Relaxed structures: Fm-3m Cs2TeBr6(111) on F-43m GaAs(111)B

1 cell of Cs2TeBr6(111) on 4 of GaAs(111)B, with [1-10] along [10-1]; the film is strained by +3.9% and +3.9% in the plane and −2.1% along its normal. The learned potential PET-MAD placed the film on the substrate, for up to three pairs of terminations. DFT then relaxed up to 6 Å on each side of the interface, with the rest of the substrate held and the rest of the film rigid, and the same atoms of each slab alone.

The interface (28 As, 18 Br, 6 Cs, 28 Ga and 3 Te atoms), relaxed in r2SCAN+rVV10:
83
Lattice="7.9899 0 0 -3.9949 6.9194 0 0 0 53.76" pbc="T T F"
As -0.003 0.291 7.44
Ga 3.992 2.481 7.356
As -1.746 3.308 7.439
As 1.741 3.31 7.437
Ga -2.154 5.673 7.357
Ga 2.153 5.671 7.352
As 0 6.915 7.5
Ga 0.002 0.004 9.921
Ga -1.991 3.454 9.921
Ga 1.993 3.455 9.919
Ga 0.003 6.918 9.996
As 1.993 1.155 10.786
As 6.001 1.155 10.787
As 0.002 4.604 10.786
As 3.996 4.611 10.776
Ga 1.998 1.153 13.223
Ga 5.992 1.153 13.223
Ga 0 4.613 13.223
Ga 3.995 4.613 13.223
As 0 2.307 14.038
As 3.995 2.307 14.038
As -1.998 5.766 14.038
As 1.998 5.766 14.038
Ga 0 2.307 16.485
Ga 3.995 2.307 16.485
Ga -1.998 5.766 16.485
Ga 1.998 5.766 16.485
As 0 0 17.3
As 3.995 0 17.3
As -1.997 3.46 17.3
As 1.997 3.46 17.3
Ga 0 0 19.746
Ga 3.995 0 19.746
Ga -1.997 3.46 19.746
Ga 1.997 3.46 19.746
As 1.998 1.153 20.562
As 5.992 1.153 20.562
As 0 4.613 20.562
As 3.995 4.613 20.562
Ga 1.998 1.153 23.008
Ga 5.992 1.153 23.008
Ga 0 4.613 23.008
Ga 3.995 4.613 23.008
As 0.003 2.303 23.818
As 4 2.303 23.802
As -1.993 5.764 23.841
As 2.002 5.767 23.81
Ga -0.097 2.281 26.296
Ga 4.081 2.257 26.263
Ga -1.985 5.766 26.346
Ga 1.973 5.875 26.283
As 2.022 3.459 26.919
As -3.976 6.909 27.138
As 4.008 0.001 27.222
As -1.995 3.456 27.216
Ga 2.027 3.467 29.317
Br 1.867 1.21 30.137
Br 0.007 4.468 30.153
Br 3.831 4.511 30.425
Cs 6.059 1.181 30.469
Te -1.08 6.291 32.423
Br 5.692 1.098 33.965
Br 1.706 0.884 34.073
Cs 3.707 4.394 34.138
Br -0.32 4.526 34.088
Br 1.851 3.37 37.105
Br 5.729 3.406 37.108
Br 3.763 6.75 37.108
Cs -0.216 6.815 37.157
Te 3.779 4.509 38.654
Cs -0.216 2.203 40.153
Br 3.798 2.269 40.204
Br -2.283 5.647 40.205
Br 1.83 5.612 40.2
Br 1.71 1.108 43.293
Br 5.865 1.086 43.287
Br -0.224 4.417 43.285
Cs 3.783 4.512 43.31
Te -0.213 2.205 44.892
Cs -0.204 6.813 46.142
Br 5.81 3.328 46.39
Br 1.734 3.35 46.39
Br 3.792 6.866 46.398

The strained slab of Fm-3m Cs2TeBr6(111) alone (18 Br, 6 Cs and 3 Te atoms), relaxed in r2SCAN+rVV10:
27
Lattice="7.9899 0 0 -3.9949 6.9194 0 0 0 28.8" pbc="T T F"
Br 3.759 2.144 6.661
Br -2.171 5.654 6.66
Br 1.752 5.689 6.671
Cs -0.222 2.187 6.914
Te -0.223 6.801 8.163
Cs 3.778 4.488 9.742
Br 1.843 0.975 9.764
Br 5.679 1.003 9.767
Br -0.208 4.589 9.769
Br 1.844 3.346 12.847
Br 3.756 6.727 12.85
Br 5.722 3.383 12.85
Cs -0.223 6.792 12.899
Te 3.772 4.486 14.397
Cs -0.223 2.18 15.895
Br 3.791 2.246 15.946
Br -2.29 5.624 15.947
Br 1.823 5.589 15.943
Br 1.703 1.084 19.035
Br 5.858 1.063 19.029
Br -0.231 4.394 19.027
Cs 3.776 4.489 19.053
Te -0.22 2.182 20.635
Cs -0.211 6.79 21.885
Br 1.727 3.327 22.132
Br 5.803 3.305 22.132
Br 3.785 6.843 22.14

The interface (28 As, 18 Br, 6 Cs, 28 Ga and 3 Te atoms), relaxed in r2SCAN+rVV10:
83
Lattice="7.9899 0 0 -3.9949 6.9194 0 0 0 56" pbc="T T F"
As -2.003 5.761 7.509
Ga -2.003 3.704 9.067
Ga -3.782 6.794 9.076
Ga -0.223 6.79 9.078
As 5.984 1.148 9.596
Ga 1.994 3.463 9.951
As 1.994 1.129 10.215
As -0.03 4.619 10.216
As 4.017 4.624 10.219
Ga 5.992 1.155 12.313
Ga 1.997 1.166 12.637
Ga 0.011 4.606 12.637
Ga 3.985 4.607 12.64
As 0 2.307 13.371
As 3.995 2.307 13.371
As -1.998 5.766 13.371
As 1.998 5.766 13.371
Ga 0 2.307 15.818
Ga 3.995 2.307 15.818
Ga -1.998 5.766 15.818
Ga 1.998 5.766 15.818
As 0 0 16.633
As 3.995 0 16.633
As -1.997 3.46 16.633
As 1.997 3.46 16.633
Ga 0 0 19.08
Ga 3.995 0 19.08
Ga -1.997 3.46 19.08
Ga 1.997 3.46 19.08
As 1.998 1.153 19.895
As 5.992 1.153 19.895
As 0 4.613 19.895
As 3.995 4.613 19.895
Ga 1.998 1.153 22.341
Ga 5.992 1.153 22.341
Ga 0 4.613 22.341
Ga 3.995 4.613 22.341
As 0 2.307 23.157
As 3.995 2.307 23.157
As -1.998 5.766 23.157
As 1.998 5.766 23.157
Ga -0.01 2.279 25.603
Ga 3.985 2.309 25.627
Ga -2.027 5.78 25.605
Ga 2.013 5.783 25.603
As 7.983 0 26.421
As -1.971 3.479 26.426
As 1.95 3.483 26.42
As -0.007 6.881 26.426
Ga 3.982 0.518 28.81
Ga 2.434 3.201 28.8
Ga 5.531 3.202 28.81
Ga 7.978 0.001 28.862
As 1.931 1.13 29.91
As 6.034 1.122 29.915
As 3.975 4.673 29.908
Br -0.056 2.391 32.955
Br -2.017 5.767 32.962
Br 1.887 5.756 32.958
Cs 3.933 2.333 33.177
Te -0.063 4.638 34.481
Cs 7.921 0.028 36.012
Br -1.991 3.528 36.071
Br 1.864 3.526 36.071
Br -0.073 6.86 36.073
Br 5.964 1.134 39.121
Br 1.853 1.165 39.121
Br 3.941 4.707 39.118
Cs -0.076 4.64 39.17
Te 7.914 0.027 40.667
Br -0.099 2.266 42.218
Cs 3.918 2.334 42.166
Br -2.123 5.843 42.217
Br 1.988 5.811 42.213
Cs 7.913 0.032 45.323
Br 3.931 0.122 45.3
Br 1.996 3.434 45.298
Br 5.829 3.454 45.306
Te 3.917 2.337 46.905
Cs -0.069 4.649 48.155
Br 1.961 1.196 48.403
Br 5.878 1.217 48.411
Br 3.899 4.596 48.403
